Relaxed surfaces of FeAl3Si2 (Pbcn)

Miller indices refer to the conventional cell with roughly a = 6.1 Å, b = 6.1 Å, c = 9.5 Å. A slab's termination, or an adsorbate's site, needn't be the most stable one. Unless it was free, the lattice is the bulk crystal's, which may come from another functional.

A (110) slab (24 Al, 8 Fe and 16 Si atoms), relaxed in r2SCAN with the first 22 atoms held:
48
Lattice="8.518 0 0 0 9.4082 0 0 0 21.5362" pbc="T T F"
Al 2.163 1.285 9.01
Al 6.422 3.419 9.01
Al 3.292 5.989 10.139
Si 0.701 6.161 10.132
Si 4.96 7.951 10.132
Al 7.551 8.123 10.139
Al 5.232 1.285 10.2
Si 7.824 1.457 10.207
Si 3.565 3.247 10.207
Al 0.973 3.419 10.2
Al 6.362 5.989 11.329
Al 2.103 8.123 11.329
Si 2.171 1.457 11.601
Si 6.43 3.247 11.601
Fe 4.213 7.056 12.248
Fe 8.472 7.056 12.248
Al 0.004 0 12.299
Al 4.263 0 12.299
Fe 0.055 2.352 12.349
Fe 4.314 2.352 12.349
Al 0.004 4.704 12.299
Al 4.263 4.704 12.299
Al 2.114 6.127 7.191
Al 6.373 7.986 7.191
Si 6.359 1.56 7.438
Si 2.1 3.144 7.438
Al 0.006 0.025 7.785
Al 4.265 4.679 7.785
Al 8.474 4.725 7.81
Al 4.215 9.387 7.81
Fe 4.205 7.028 8.122
Fe 8.464 7.084 8.122
Fe 4.293 2.335 8.211
Fe 0.034 2.369 8.211
Si 6.335 6.107 8.737
Si 2.076 8.006 8.737
Si 2.083 6.249 13.03
Si 6.342 7.864 13.03
Al 6.435 1.379 13.295
Al 2.175 3.325 13.295
Al 0.916 1.273 14.519
Al 5.175 3.431 14.519
Al 7.638 6.044 14.499
Si 5.018 6.206 14.494
Si 0.759 7.906 14.494
Al 3.379 8.068 14.499
Si 3.599 1.405 14.568
Si 7.859 3.299 14.568

A (110) slab (24 Al, 8 Fe and 16 Si atoms), relaxed in r2SCAN with the first 24 atoms held:
48
Lattice="8.518 0 0 0 9.4082 0 0 0 21.5362" pbc="T T F"
Al 2.114 6.127 5.941
Al 6.373 7.986 5.941
Si 6.359 1.56 6.188
Si 2.1 3.144 6.188
Al 0.006 0.025 6.535
Al 4.265 4.679 6.535
Al 8.474 4.725 6.56
Al 4.215 9.387 6.56
Fe 4.205 7.028 6.872
Fe 8.464 7.084 6.872
Fe 4.293 2.335 6.961
Fe 0.034 2.369 6.961
Si 6.335 6.107 7.487
Si 2.076 8.006 7.487
Al 2.163 1.285 7.76
Al 6.422 3.419 7.76
Al 3.292 5.989 8.889
Si 0.701 6.161 8.882
Si 4.96 7.951 8.882
Al 7.551 8.123 8.889
Al 5.232 1.285 8.95
Si 7.824 1.457 8.957
Si 3.565 3.247 8.957
Al 0.973 3.419 8.95
Al 6.369 5.964 10.046
Al 2.11 8.148 10.046
Si 2.18 1.468 10.339
Si 6.439 3.236 10.339
Fe 4.219 7.051 11.008
Fe 8.478 7.062 11.008
Fe 0.067 2.351 11.098
Fe 4.326 2.353 11.098
Al 4.228 0.009 11.17
Al 4.304 4.712 11.158
Al 8.487 4.696 11.17
Al 0.045 9.4 11.158
Si 2.086 6.26 11.745
Si 6.345 7.852 11.745
Al 6.445 1.379 12.02
Al 2.186 3.325 12.02
Al 0.926 1.315 13.32
Al 5.185 3.389 13.32
Al 7.628 6.084 13.297
Si 5.035 6.205 13.282
Si 0.776 7.907 13.282
Al 3.369 8.028 13.297
Si 3.591 1.417 13.364
Si 7.85 3.287 13.364

A (110) slab (24 Al, 8 Fe and 16 Si atoms), relaxed in r2SCAN with the first 24 atoms held:
48
Lattice="8.518 0 0 0 9.4082 0 0 0 21.5362" pbc="T T F"
Si 3.599 1.405 5.718
Si 7.859 3.299 5.718
Al 0.916 1.273 5.767
Al 5.175 3.431 5.767
Al 7.638 6.044 5.788
Si 5.018 6.206 5.793
Si 0.759 7.906 5.793
Al 3.379 8.068 5.788
Al 6.435 1.379 6.991
Al 2.175 3.325 6.991
Si 2.083 6.249 7.256
Si 6.342 7.864 7.256
Fe 0.055 2.352 7.937
Fe 4.314 2.352 7.937
Al 0.004 0 7.987
Al 4.263 0 7.987
Al 0.004 4.704 7.987
Al 4.263 4.704 7.987
Fe 4.213 7.056 8.038
Fe 8.472 7.056 8.038
Si 2.171 1.457 8.685
Si 6.43 3.247 8.685
Al 6.362 5.989 8.957
Al 2.103 8.123 8.957
Al 5.27 1.211 10.138
Si 7.805 1.6 10.061
Si 3.546 3.104 10.061
Al 1.011 3.493 10.138
Al 3.255 5.937 10.21
Si 0.694 6.241 10.192
Si 4.953 7.871 10.192
Al 7.514 8.175 10.21
Al 2.129 1.185 11.304
Al 6.388 3.519 11.304
Si 6.32 6.109 11.58
Si 2.061 8.003 11.58
Fe 4.284 2.305 12.077
Fe 0.025 2.399 12.077
Fe 4.186 7 12.201
Fe 8.445 7.112 12.201
Al 8.478 4.748 12.523
Al 4.219 9.364 12.523
Al 8.482 0.049 12.566
Al 4.223 4.655 12.566
Si 6.353 1.603 12.837
Si 2.094 3.101 12.837
Al 2.102 6.16 13.165
Al 6.361 7.952 13.165

A (110) slab with Cl added as an adsorbate (24 Al, 1 Cl, 8 Fe and 16 Si atoms), relaxed in r2SCAN with the first 24 atoms held:
49
Lattice="8.518 0 0 0 9.4082 0 0 0 21.5362" pbc="T T F"
Al 2.114 6.127 5.941
Al 6.373 7.986 5.941
Si 6.359 1.56 6.188
Si 2.1 3.144 6.188
Al 0.006 0.025 6.535
Al 4.265 4.679 6.535
Al 8.474 4.725 6.56
Al 4.215 9.387 6.56
Fe 4.205 7.028 6.872
Fe 8.464 7.084 6.872
Fe 4.293 2.335 6.961
Fe 0.034 2.369 6.961
Si 6.335 6.107 7.487
Si 2.076 8.006 7.487
Al 2.163 1.285 7.76
Al 6.422 3.419 7.76
Al 3.292 5.989 8.889
Si 0.701 6.161 8.882
Si 4.96 7.951 8.882
Al 7.551 8.123 8.889
Al 5.232 1.285 8.95
Si 7.824 1.457 8.957
Si 3.565 3.247 8.957
Al 0.973 3.419 8.95
Al 6.371 5.965 10.043
Al 2.09 8.136 10.039
Si 2.17 1.476 10.334
Si 6.437 3.246 10.37
Fe 4.218 7.049 11.009
Fe 8.472 7.081 11
Al 0.011 -0.001 11.114
Fe 4.313 2.346 11.089
Al 0.046 4.744 11.073
Al 4.3 4.714 11.127
Al 4.191 9.404 11.119
Fe 0.055 2.369 11.241
Si 6.336 7.875 11.714
Si 2.094 6.268 11.765
Al 6.372 1.321 11.999
Al 2.21 3.33 12.035
Si 7.65 3.395 13.131
Al 1.078 1.169 13.25
Al 7.61 6.104 13.245
Si 0.8 7.881 13.245
Si 3.65 1.367 13.348
Al 5.083 3.413 13.324
Si 5.029 6.199 13.265
Al 3.399 8.028 13.288
Cl 0.065 2.237 15.032

A (110) slab with Cl added as an adsorbate (24 Al, 1 Cl, 8 Fe and 16 Si atoms), relaxed in r2SCAN with the first 24 atoms held:
49
Lattice="8.518 0 0 0 9.4082 0 0 0 21.5362" pbc="T T F"
Al 2.114 6.127 5.941
Al 6.373 7.986 5.941
Si 6.359 1.56 6.188
Si 2.1 3.144 6.188
Al 0.006 0.025 6.535
Al 4.265 4.679 6.535
Al 8.474 4.725 6.56
Al 4.215 9.387 6.56
Fe 4.205 7.028 6.872
Fe 8.464 7.084 6.872
Fe 4.293 2.335 6.961
Fe 0.034 2.369 6.961
Si 6.335 6.107 7.487
Si 2.076 8.006 7.487
Al 2.163 1.285 7.76
Al 6.422 3.419 7.76
Al 3.292 5.989 8.889
Si 0.701 6.161 8.882
Si 4.96 7.951 8.882
Al 7.551 8.123 8.889
Al 5.232 1.285 8.95
Si 7.824 1.457 8.957
Si 3.565 3.247 8.957
Al 0.973 3.419 8.95
Al 6.364 5.956 10.042
Al 2.089 8.137 10.035
Si 2.168 1.487 10.346
Si 6.433 3.245 10.419
Al 0.068 4.753 11.039
Fe 4.219 7.045 11.004
Fe 8.476 7.083 10.977
Fe 4.309 2.339 11.084
Al 4.261 4.71 11.13
Al 4.191 9.401 11.109
Al 0.036 9.407 11.154
Fe 0.054 2.364 11.251
Si 6.339 7.876 11.702
Si 2.093 6.264 11.768
Al 6.364 1.297 12.031
Al 2.199 3.301 12.096
Si 7.579 3.494 13.009
Al 7.6 6.112 13.222
Si 0.815 7.845 13.218
Si 3.655 1.361 13.34
Al 5.047 3.431 13.329
Si 5.02 6.205 13.251
Al 3.393 8.037 13.288
Al 1.037 1.157 13.366
Cl 0.159 1.641 15.281

A (110) slab with Cl added as an adsorbate (24 Al, 1 Cl, 8 Fe and 16 Si atoms), relaxed in r2SCAN with the first 24 atoms held:
49
Lattice="8.518 0 0 0 9.4082 0 0 0 21.5362" pbc="T T F"
Si 3.599 1.405 5.718
Si 7.859 3.299 5.718
Al 0.916 1.273 5.767
Al 5.175 3.431 5.767
Al 7.638 6.044 5.788
Si 5.018 6.206 5.793
Si 0.759 7.906 5.793
Al 3.379 8.068 5.788
Al 6.435 1.379 6.991
Al 2.175 3.325 6.991
Si 2.083 6.249 7.256
Si 6.342 7.864 7.256
Fe 0.055 2.352 7.937
Fe 4.314 2.352 7.937
Al 0.004 0 7.987
Al 4.263 0 7.987
Al 0.004 4.704 7.987
Al 4.263 4.704 7.987
Fe 4.213 7.056 8.038
Fe 8.472 7.056 8.038
Si 2.171 1.457 8.685
Si 6.43 3.247 8.685
Al 6.362 5.989 8.957
Al 2.103 8.123 8.957
Al 5.257 1.212 10.142
Si 7.827 1.569 10.054
Si 3.559 3.133 10.058
Al 1.014 3.496 10.112
Al 3.27 5.943 10.207
Si 0.699 6.258 10.191
Si 4.935 7.911 10.177
Al 7.511 8.171 10.18
Al 2.157 1.24 11.282
Al 6.398 3.482 11.329
Si 6.322 6.141 11.577
Si 2.071 8.034 11.589
Fe 4.29 2.324 12.085
Fe 0.053 2.428 12.053
Fe 4.196 7.031 12.185
Fe 8.457 7.126 12.237
Al 8.498 0.114 12.339
Al 8.491 4.742 12.425
Al 4.124 9.403 12.545
Al 4.287 4.668 12.556
Si 6.337 1.504 12.826
Si 2.116 3.154 12.829
Al 2.163 6.087 13.066
Al 6.273 8.101 13.08
Cl 7.771 7.528 14.625

A (110) slab (24 Al, 8 Fe and 16 Si atoms), relaxed in HSE06+D4 with the first 24 atoms held:
48
Lattice="8.518 0 0 0 9.4082 0 0 0 21.5362" pbc="T T F"
Al 2.114 6.127 5.941
Al 6.373 7.986 5.941
Si 6.359 1.56 6.188
Si 2.1 3.144 6.188
Al 0.006 0.025 6.535
Al 4.265 4.679 6.535
Al 8.474 4.725 6.56
Al 4.215 9.387 6.56
Fe 4.205 7.028 6.872
Fe 8.464 7.084 6.872
Fe 4.293 2.335 6.961
Fe 0.034 2.369 6.961
Si 6.335 6.107 7.487
Si 2.076 8.006 7.487
Al 2.163 1.285 7.76
Al 6.422 3.419 7.76
Al 3.292 5.989 8.889
Si 0.701 6.161 8.882
Si 4.96 7.951 8.882
Al 7.551 8.123 8.889
Al 5.232 1.285 8.95
Si 7.824 1.457 8.957
Si 3.565 3.247 8.957
Al 0.973 3.419 8.95
Al 6.371 5.94 10.007
Al 2.112 8.172 10.007
Si 2.184 1.453 10.318
Si 6.443 3.251 10.318
Fe 4.213 7.047 10.954
Fe 8.472 7.066 10.954
Al 4.218 0.008 11.125
Fe 4.33 2.349 11.055
Fe 0.071 2.355 11.055
Al 4.317 4.712 11.121
Al 8.477 4.696 11.125
Al 0.058 9.401 11.121
Si 2.077 6.251 11.64
Si 6.336 7.862 11.64
Al 6.447 1.352 11.908
Al 2.188 3.352 11.908
Al 0.95 1.334 13.239
Al 5.209 3.37 13.239
Al 7.623 6.093 13.217
Si 5.031 6.197 13.201
Si 0.772 7.915 13.201
Al 3.364 8.019 13.217
Si 3.595 1.413 13.295
Si 7.854 3.291 13.295

A (110) slab with Cl added as an adsorbate (24 Al, 1 Cl, 8 Fe and 16 Si atoms), relaxed in HSE06+D4 with the first 24 atoms held:
49
Lattice="8.518 0 0 0 9.4082 0 0 0 21.5362" pbc="T T F"
Al 2.114 6.127 5.941
Al 6.373 7.986 5.941
Si 6.359 1.56 6.188
Si 2.1 3.144 6.188
Al 0.006 0.025 6.535
Al 4.265 4.679 6.535
Al 8.474 4.725 6.56
Al 4.215 9.387 6.56
Fe 4.205 7.028 6.872
Fe 8.464 7.084 6.872
Fe 4.293 2.335 6.961
Fe 0.034 2.369 6.961
Si 6.335 6.107 7.487
Si 2.076 8.006 7.487
Al 2.163 1.285 7.76
Al 6.422 3.419 7.76
Al 3.292 5.989 8.889
Si 0.701 6.161 8.882
Si 4.96 7.951 8.882
Al 7.551 8.123 8.889
Al 5.232 1.285 8.95
Si 7.824 1.457 8.957
Si 3.565 3.247 8.957
Al 0.973 3.419 8.95
Al 6.37 5.938 10.003
Al 2.091 8.16 9.996
Si 2.175 1.47 10.305
Si 6.441 3.264 10.345
Fe 8.471 7.092 10.948
Al 0.044 4.757 11.017
Fe 4.215 7.047 10.958
Al 0.033 0.002 11.078
Fe 4.315 2.344 11.05
Al 4.301 4.715 11.086
Al 4.174 9.406 11.085
Fe 0.056 2.374 11.186
Si 6.332 7.884 11.596
Si 2.09 6.272 11.675
Al 6.379 1.3 11.881
Al 2.195 3.349 11.937
Si 7.655 3.398 13.047
Al 1.089 1.193 13.172
Al 5.105 3.395 13.241
Al 7.603 6.114 13.155
Si 5.028 6.183 13.188
Si 0.798 7.89 13.167
Al 3.406 8.014 13.22
Si 3.646 1.365 13.289
Cl 0.052 2.292 14.921
